Relaxed structures from a DFT study of the reaction CH4* → CH3* + H* on Ir(111) precovered with 5.8 I per nm²

They can include metastable forms and reference structures, such as a clean host or a free molecule. Learned potentials proposed many of the starting structures, and made any amorphous part.

A slab (I6Ir96), relaxed in rev-vdW-DF2 with the first 64 atoms held:
102
Lattice="10.9144 0 0 -5.4572 9.4522 0 0 0 30" pbc="T T F"
Ir 1.364 0.788 6
Ir 4.093 0.788 6
Ir 6.822 0.788 6
Ir 9.55 0.788 6
Ir 0 3.151 6
Ir 2.729 3.151 6
Ir 5.457 3.151 6
Ir 8.186 3.151 6
Ir -1.364 5.514 6
Ir 1.364 5.514 6
Ir 4.093 5.514 6
Ir 6.822 5.514 6
Ir -2.729 7.877 6
Ir 0 7.877 6
Ir 2.729 7.877 6
Ir 5.457 7.877 6
Ir 0 0 8.228
Ir 2.729 0 8.228
Ir 5.457 0 8.228
Ir 8.186 0 8.228
Ir -1.364 2.363 8.228
Ir 1.364 2.363 8.228
Ir 4.093 2.363 8.228
Ir 6.822 2.363 8.228
Ir -2.729 4.726 8.228
Ir 0 4.726 8.228
Ir 2.729 4.726 8.228
Ir 5.457 4.726 8.228
Ir -4.093 7.089 8.228
Ir -1.364 7.089 8.228
Ir 1.364 7.089 8.228
Ir 4.093 7.089 8.228
Ir 0 1.575 10.456
Ir 2.729 1.575 10.456
Ir 5.457 1.575 10.456
Ir 8.186 1.575 10.456
Ir -1.364 3.938 10.456
Ir 1.364 3.938 10.456
Ir 4.093 3.938 10.456
Ir 6.822 3.938 10.456
Ir -2.729 6.301 10.456
Ir 0 6.301 10.456
Ir 2.729 6.301 10.456
Ir 5.457 6.301 10.456
Ir -4.093 8.665 10.456
Ir -1.364 8.665 10.456
Ir 1.364 8.665 10.456
Ir 4.093 8.665 10.456
Ir 1.364 0.788 12.684
Ir 4.093 0.788 12.684
Ir 6.822 0.788 12.684
Ir 9.55 0.788 12.684
Ir 0 3.151 12.684
Ir 2.729 3.151 12.684
Ir 5.457 3.151 12.684
Ir 8.186 3.151 12.684
Ir -1.364 5.514 12.684
Ir 1.364 5.514 12.684
Ir 4.093 5.514 12.684
Ir 6.822 5.514 12.684
Ir -2.729 7.877 12.684
Ir 0 7.877 12.684
Ir 2.729 7.877 12.684
Ir 5.457 7.877 12.684
Ir 8.192 0.005 14.907
Ir -1.345 2.355 14.908
Ir 1.376 2.354 14.896
Ir 4.094 2.362 14.879
Ir 6.823 2.362 14.895
Ir -2.726 4.733 14.899
Ir -0.003 4.726 14.915
Ir 2.75 4.744 14.919
Ir 5.476 4.726 14.939
Ir -4.092 7.093 14.943
Ir -1.366 7.09 14.881
Ir 1.368 7.084 14.895
Ir 4.111 7.078 14.916
Ir -2.722 9.448 14.914
Ir 0.009 9.449 14.925
Ir 5.453 9.438 14.913
Ir 8.2 1.548 17.078
Ir 0.026 1.579 17.107
Ir 2.753 1.592 17.077
Ir 5.476 1.562 17.091
Ir -1.304 3.933 17.087
Ir 1.373 3.943 17.059
Ir 4.092 3.945 17.095
Ir 6.828 3.944 17.074
Ir -2.716 6.303 17.088
Ir 0.017 6.271 17.092
Ir 2.729 6.258 17.102
Ir -4.096 8.664 17.108
Ir -1.347 8.662 17.088
Ir 1.352 8.682 17.078
Ir 4.107 8.664 17.074
Ir 5.483 6.281 17.199
I 8.251 3.078 19.322
I 2.578 7.864 19.319
I 4.163 2.366 19.351
I -1.352 7.119 19.355
I 0.655 0.429 19.482
I 5.66 6.07 19.875
